Relaxed structures from a DFT study of these cases:
- solid Zr(C5Me5)(CH6B)3 (CH6B has SMILES [BH3-]C); molecular crystal, 4 formula units per primitive cell
- gaseous Zr(C5Me5)(CH6B)3 (CH6B has SMILES [BH3-]C); 4 formula units per primitive cell

They can include metastable forms, forms that only their symmetry keeps from distorting, and reference structures, such as a clean host or a free molecule. Many lattices were held, and may come from another functional.

The crystal (ZrB3C13H33), relaxed in rev-vdW-DF2 with the lattice free:
{"group": "P4_3", "cell": {"a": 7.806, "c": 28.151}, "sites": [["B", "4a", 0.0162, 0.7145, 0.6623], ["B", "4a", 0.0207, 0.6107, 0.7926], ["B", "4a", 0.2203, 0.4189, 0.482], ["C", "4a", 0.0559, 0.7945, 0.1998], ["C", "4a", 0.0894, 0.3947, 0.3402], ["C", "4a", 0.0903, 0.2125, 0.1187], ["C", "4a", 0.1214, 0.2774, 0.7031], ["C", "4a", 0.1272, 0.5999, 0.4859], ["C", "4a", 0.1609, 0.3489, 0.6138], ["C", "4a", 0.1785, 0.2012, 0.7914], ["C", "4a", 0.2206, 0.3405, 0.6642], ["C", "4a", 0.2284, 0.2749, 0.7443], ["C", "4a", 0.3397, 0.6072, 0.9812], ["C", "4a", 0.3491, 0.4534, 0.013], ["C", "4a", 0.3799, 0.612, 0.9315], ["C", "4a", 0.4361, 0.4638, 0.9015], ["H", "4a", 0.0207, 0.6093, 0.4602], ["H", "4a", 0.0227, 0.1044, 0.1017], ["H", "4a", 0.0266, 0.391, 0.6113], ["H", "4a", 0.0308, 0.319, 0.3691], ["H", "4a", 0.0378, 0.8154, 0.6959], ["H", "4a", 0.0388, 0.7547, 0.7743], ["H", "4a", 0.04, 0.4825, 0.2598], ["H", "4a", 0.0457, 0.419, 0.1812], ["H", "4a", 0.0479, 0.2383, 0.8019], ["H", "4a", 0.0515, 0.9277, 0.1867], ["H", "4a", 0.06, 0.8177, 0.0396], ["H", "4a", 0.0727, 0.621, 0.5216], ["H", "4a", 0.1069, 0.5259, 0.3539], ["H", "4a", 0.1128, 0.3095, 0.0909], ["H", "4a", 0.1192, 0.797, 0.2347], ["H", "4a", 0.1321, 0.289, 0.4882], ["H", "4a", 0.1372, 0.7208, 0.1753], ["H", "4a", 0.1649, 0.7831, 0.3801], ["H", "4a", 0.1654, 0.6671, 0.6511], ["H", "4a", 0.1694, 0.2212, 0.5971], ["H", "4a", 0.1714, 0.5527, 0.7969], ["H", "4a", 0.2143, 0.7084, 0.4788], ["H", "4a", 0.2183, 0.3404, 0.3342], ["H", "4a", 0.2243, 0.3873, 0.0139], ["H", "4a", 0.2389, 0.437, 0.5922], ["H", "4a", 0.2416, 0.7335, 0.0698], ["H", "4a", 0.2916, 0.3979, 0.4421], ["H", "4a", 0.3233, 0.4041, 0.8844], ["H", "4a", 0.3449, 0.404, 0.5105], ["H", "4a", 0.3606, 0.5541, 0.2509], ["H", "4a", 0.3647, 0.498, 0.1724], ["H", "4a", 0.381, 0.4889, 0.0498], ["H", "4a", 0.4759, 0.4957, 0.373], ["Zr", "4a", 0.1861, 0.5856, 0.7219]]}

A free molecule (3 B, 13 C, 33 H and 1 Zr atoms), relaxed in rev-vdW-DF2:
50
pbc="F F F"
H 1.83 1.969 3.1
H 0.483 0.847 3.399
H 0.19 2.381 2.557
H 2.76 -1.481 2.655
H 1.538 -2.527 1.901
H 1.047 -1.318 3.103
H 2.117 3.514 -0.077
H 0.462 3.478 0.572
H 0.741 3.212 -1.161
H 3.56 -1.878 -0.806
H 2.14 -2.039 -1.863
H 2.152 -2.822 -0.271
H 3.095 1.179 -2.404
H 1.416 1.661 -2.723
H 1.91 -0.03 -2.943
H -2.843 -2.257 3.159
H -3.3 -0.571 3.453
H -1.728 -1.172 4.011
H -2.898 2.78 -2.656
H -1.83 3.816 -1.691
H -3.38 3.269 -1.024
H -1.392 -4.007 -2.281
H 0.168 -3.481 -2.942
H -1.345 -2.863 -3.632
H -0.827 -1.514 1.453
H -1.334 0.356 1.78
H -2.576 -0.843 0.802
H -1.347 1.815 0.117
H -0.82 1.261 -1.697
H -2.554 0.652 -0.945
H -0.223 -0.904 -2.067
H -0.259 -2.179 -0.569
H -1.965 -1.5 -1.32
C 0.904 1.551 2.668
C 1.728 -1.506 2.261
C 1.139 3.008 -0.156
C 2.457 -1.918 -0.817
C 2.043 0.858 -2.309
C -2.455 -1.225 3.184
C -2.518 2.957 -1.637
C -0.848 -3.138 -2.687
C 1.194 0.885 1.357
C 1.563 -0.488 1.173
C 1.298 1.541 0.094
C 1.89 -0.676 -0.203
C 1.709 0.574 -0.876
B -1.822 -0.81 1.785
B -1.829 1.653 -1.042
B -0.849 -1.925 -1.659
Zr -0.592 -0.143 -0.123

A free molecule (3 B, 13 C, 33 H and 1 Zr atoms), relaxed in rev-vdW-DF2:
50
pbc="F F F"
H 1.799 3.186 -1.868
H 2.629 2.296 -0.574
H 1.213 3.294 -0.193
H 2.811 -0.083 -2.992
H 2.706 -1.357 -1.758
H 3.291 0.258 -1.315
H -1.793 3.191 -1.844
H -1.046 3.377 -0.242
H -2.5 2.378 -0.433
H -0.142 -1.95 -3.597
H -0.919 -2.584 -2.131
H 0.852 -2.575 -2.263
H -2.837 0.073 -2.965
H -3.279 0.379 -1.27
H -2.766 -1.244 -1.773
H -3.384 -2.93 1.765
H -4.133 -1.811 0.611
H -3.988 -1.361 2.321
H 3.566 -2.581 1.955
H 3.41 -3.004 0.239
H 2.46 -3.872 1.46
H 0.765 3.695 2.518
H 1.524 2.642 3.726
H -0.218 2.953 3.794
H -1.247 -1.246 2.175
H -2.088 -0.005 0.872
H -1.411 -1.751 0.261
H 0.822 -2.102 0.146
H 2.052 -0.668 0.694
H 0.989 -1.624 2.067
H -0.648 1.615 1.437
H 0.195 0.42 2.78
H 1.286 1.271 1.36
C 1.641 2.61 -0.939
C 2.562 -0.282 -1.935
C -1.549 2.661 -0.907
C -0.058 -2.004 -2.497
C -2.581 -0.17 -1.918
C -3.47 -1.866 1.489
C 2.844 -2.878 1.177
C 0.623 2.773 3.105
C 0.743 1.439 -1.201
C 1.156 0.147 -1.647
C -0.689 1.466 -1.19
C -0.02 -0.628 -1.905
C -1.157 0.195 -1.64
B -2.041 -1.221 1.222
B 1.665 -1.82 1.046
B 0.36 1.499 2.19
Zr -0.001 -0.203 0.587

A free molecule (3 B, 13 C, 33 H and 1 Zr atoms), relaxed in rev-vdW-DF2:
50
pbc="F F F"
H -3.133 -2.506 -0.862
H -1.53 -3.145 -0.437
H -1.769 -2.312 -1.986
H -2.465 -2.116 2.494
H -0.867 -1.572 3.051
H -0.991 -2.808 1.784
H -3.231 0.545 -2.457
H -1.731 -0.237 -2.999
H -1.754 1.509 -2.679
H -2.23 1.388 3.158
H -0.772 2.254 2.629
H -0.626 0.658 3.388
H -2.718 3.08 0.009
H -1.319 3.063 -1.087
H -1.078 3.317 0.652
H 2.236 -3.994 -1.479
H 1.997 -3.163 -3.024
H 0.62 -3.93 -2.208
H 2.558 3.665 -1.797
H 0.926 3.687 -2.49
H 2.212 2.75 -3.273
H 3.251 -0.86 3.444
H 1.946 0.143 4.104
H 3.353 0.905 3.338
H 0.72 -2.14 -0.133
H 0.454 -1.216 -1.852
H 2.264 -1.28 -1.038
H 0.541 1.032 -1.935
H 0.924 2.048 -0.296
H 2.366 0.993 -1.154
H 1.219 1.022 1.614
H 1.108 -0.938 1.731
H 2.678 -0.089 0.859
C -2.048 -2.306 -0.923
C -1.438 -1.877 2.164
C -2.134 0.538 -2.33
C -1.235 1.26 2.698
C -1.666 2.758 -0.09
C 1.54 -3.347 -2.038
C 1.798 3.041 -2.294
C 2.658 0.052 3.267
C -1.731 -0.998 -0.269
C -1.461 -0.802 1.12
C -1.773 0.283 -0.898
C -1.364 0.608 1.355
C -1.557 1.277 0.11
B 1.269 -1.985 -1.263
B 1.432 1.765 -1.419
B 1.938 0.008 1.85
Zr 0.611 -0.026 -0.109
